Relaxed crystal structures

V5SiB2 (I4/mcm), relaxed in r2SCAN:
{"group": "I4/mcm", "cell": {"a": 5.754, "c": 10.698}, "sites": [["V", "4c", 0, 0, 0], ["V", "16l", 0.1696, 0.6696, 0.1372], ["Si", "4a", 0, 0, 0.25], ["B", "8h", 0.3848, 0.8848, 0]]}

VMo4SiB2 (I4/mcm), relaxed in r2SCAN:
{"group": "I4/mcm", "cell": {"a": 5.943, "c": 11.062}, "sites": [["V", "4c", 0, 0, 0], ["Mo", "16l", 0.1684, 0.6684, 0.1367], ["Si", "4a", 0, 0, 0.25], ["B", "8h", 0.3795, 0.8795, 0]]}

VMo4AlB2 (I4/mcm), relaxed in r2SCAN:
{"group": "I4/mcm", "cell": {"a": 6, "c": 11.115}, "sites": [["V", "4c", 0, 0, 0], ["Mo", "16l", 0.1653, 0.6653, 0.1355], ["Al", "4a", 0, 0, 0.25], ["B", "8h", 0.3765, 0.8765, 0]]}

VMo4GeB2 (I4/mcm), no spin, relaxed in r2SCAN:
{"group": "I4/mcm", "cell": {"a": 5.983, "c": 11.162}, "sites": [["V", "4c", 0, 0, 0], ["Mo", "16l", 0.1663, 0.6663, 0.1344], ["Ge", "4a", 0, 0, 0.25], ["B", "8h", 0.3774, 0.8774, 0]]}

V2Mo3SiB2 (C2), relaxed in r2SCAN:
{"group": "I2", "cell": {"a": 5.907, "b": 5.905, "c": 10.939, "beta": 90.24}, "sites": [["V", "4c", 0.0022, 0, 0.75], ["V", "4c", 0.1684, 0.6667, 0.8865], ["Mo", "4c", 0.8345, 0.3329, 0.8883], ["Mo", "4c", 0.3316, 0.1682, 0.8873], ["Mo", "4c", 0.6682, 0.8313, 0.8878], ["Si", "2a", 0, -0.0086, 0], ["Si", "2b", 0.5, 0.5029, 0], ["B", "4c", 0.3778, 0.8813, 0.7493], ["B", "4c", 0.6169, 0.1208, 0.7483]]}
